Relaxed crystal structures

Pd6AuZn (Fm-3m), relaxed in r2SCAN:
{"group": "Fm-3m", "cell": {"a": 7.834}, "sites": [["Pd", "24d", 0, 0.25, 0.25], ["Au", "4a", 0, 0, 0], ["Zn", "4b", 0.5, 0.5, 0.5]]}

Pd6AuZn (Fm-3m), relaxed in PBEsol:
{"group": "Fm-3m", "cell": {"a": 7.771}, "sites": [["Pd", "24d", 0, 0.25, 0.25], ["Au", "4a", 0, 0, 0], ["Zn", "4b", 0.5, 0.5, 0.5]]}

Pd7Cu (Fm-3m), relaxed in PBEsol:
{"group": "Fm-3m", "cell": {"a": 7.688}, "sites": [["Pd", "4a", 0, 0, 0], ["Pd", "24d", 0, 0.25, 0.25], ["Cu", "4b", 0.5, 0.5, 0.5]]}

NdPd3Si2 (C2/m), relaxed in r2SCAN:
{"group": "C2/m", "cell": {"a": 16.333, "b": 4.031, "c": 9.939, "beta": 108.74}, "sites": [["Nd", "2a", 0, 0, 0], ["Nd", "4i", 0.1529, 0, 0.6932], ["Pd", "2d", 0, 0.5, 0.5], ["Pd", "4i", 0.0434, 0, 0.3339], ["Pd", "4i", 0.2207, 0, 0.3933], ["Pd", "4i", 0.322, 0, 0.0388], ["Pd", "4i", 0.3714, 0, 0.7982], ["Si", "4i", 0.2008, 0, 0.1309], ["Si", "4i", 0.3637, 0, 0.554], ["Si", "4i", 0.4674, 0, 0.2254]]}

NdPd3Si2 (Imma), relaxed in r2SCAN:
{"group": "Imma", "cell": {"a": 7.134, "b": 10.055, "c": 5.707}, "sites": [["Nd", "4e", 0, 0.25, 0.2757], ["Pd", "4d", 0.25, 0.25, 0.75], ["Pd", "8f", 0.2985, 0, 0], ["Si", "8h", 0, 0.0777, 0.8189]]}
